Relaxed structures: Fm-3m BaSe(100) on R-3m Ba2PCl(10-14)

2 cells of BaSe(100) on 1 of Ba2PCl(10-14), with [011] along [1-210]; the film is strained by −0.6% and −1.8% in the plane and +0.7% along its normal. The learned potential PET-MAD placed the film on the substrate, for up to three pairs of terminations. DFT then relaxed up to 6 Å on each side of the interface, with the rest of the substrate held and the rest of the film rigid, and the same atoms of each slab alone.

The interface (26 Ba, 7 Cl, 7 P and 12 Se atoms), relaxed in r2SCAN+rVV10:
52
Lattice="4.6446 0 0 0 9.1735 0 0 0 53.76" pbc="T T F"
Ba 2.32 2.247 7.138
Cl 0.004 8.939 7.24
P 4.64 4.255 7.257
Ba 2.319 6.428 7.315
Cl 2.324 2.025 10.402
Ba 4.641 4.469 10.353
P 2.32 6.609 10.44
Ba 0 8.75 10.553
Ba 2.322 6.79 13.617
Cl 0 4.354 13.72
P 0 8.941 13.72
Ba 2.322 1.918 13.823
Ba 0 9.142 16.881
P 2.322 2.119 16.983
Cl 2.322 6.706 16.983
Ba 0 4.269 17.086
Ba 2.322 2.32 20.144
P 0 4.47 20.247
Cl 0 9.057 20.247
Ba 2.322 6.621 20.349
Ba 4.639 4.65 23.407
Cl 2.315 2.211 23.525
P 2.316 6.79 23.513
Ba 4.638 8.933 23.611
Ba 2.309 6.982 26.714
P 4.631 0.014 26.771
Ba 2.308 2.085 26.814
Cl 4.632 4.503 26.81
Ba 4.626 9.094 29.987
Se 2.303 2.265 30.072
Ba 4.625 4.519 30.128
Se 2.303 6.762 30.065
Ba 2.297 2.208 33.38
Se 4.619 4.513 33.387
Ba 2.296 6.82 33.376
Se 4.619 9.102 33.379
Se 2.296 2.222 36.695
Ba 4.618 4.515 36.695
Se 2.296 6.809 36.695
Ba 4.618 9.102 36.695
Ba 2.296 2.222 40.022
Se 4.618 4.515 40.022
Ba 2.296 6.809 40.022
Se 4.618 9.102 40.022
Se 2.298 2.229 43.348
Se 2.298 6.816 43.348
Ba 4.621 4.521 43.352
Ba 4.621 9.107 43.352
Ba 2.298 2.226 46.599
Se 4.621 4.521 46.62
Ba 2.298 6.813 46.599
Se 4.621 9.107 46.62

The strained slab of Fm-3m BaSe(100) alone (12 Ba and 12 Se atoms), relaxed in r2SCAN+rVV10:
24
Lattice="4.6446 0 0 0 9.1735 0 0 0 30.24" pbc="T T F"
Se 2.293 2.227 6.858
Ba 4.616 4.519 6.88
Se 2.294 6.815 6.858
Ba 4.616 9.106 6.877
Ba 2.291 2.225 10.126
Se 4.613 4.521 10.132
Ba 2.291 6.814 10.126
Se 4.614 9.108 10.131
Se 2.291 2.222 13.458
Ba 4.613 4.515 13.458
Se 2.291 6.809 13.458
Ba 4.613 9.102 13.458
Ba 2.291 2.222 16.784
Se 4.613 4.515 16.784
Ba 2.291 6.809 16.784
Se 4.613 9.102 16.784
Se 2.293 2.229 20.111
Ba 4.616 4.521 20.115
Se 2.293 6.816 20.111
Ba 4.616 9.108 20.115
Ba 2.293 2.226 23.362
Se 4.616 4.521 23.382
Ba 2.293 6.813 23.362
Se 4.616 9.108 23.382
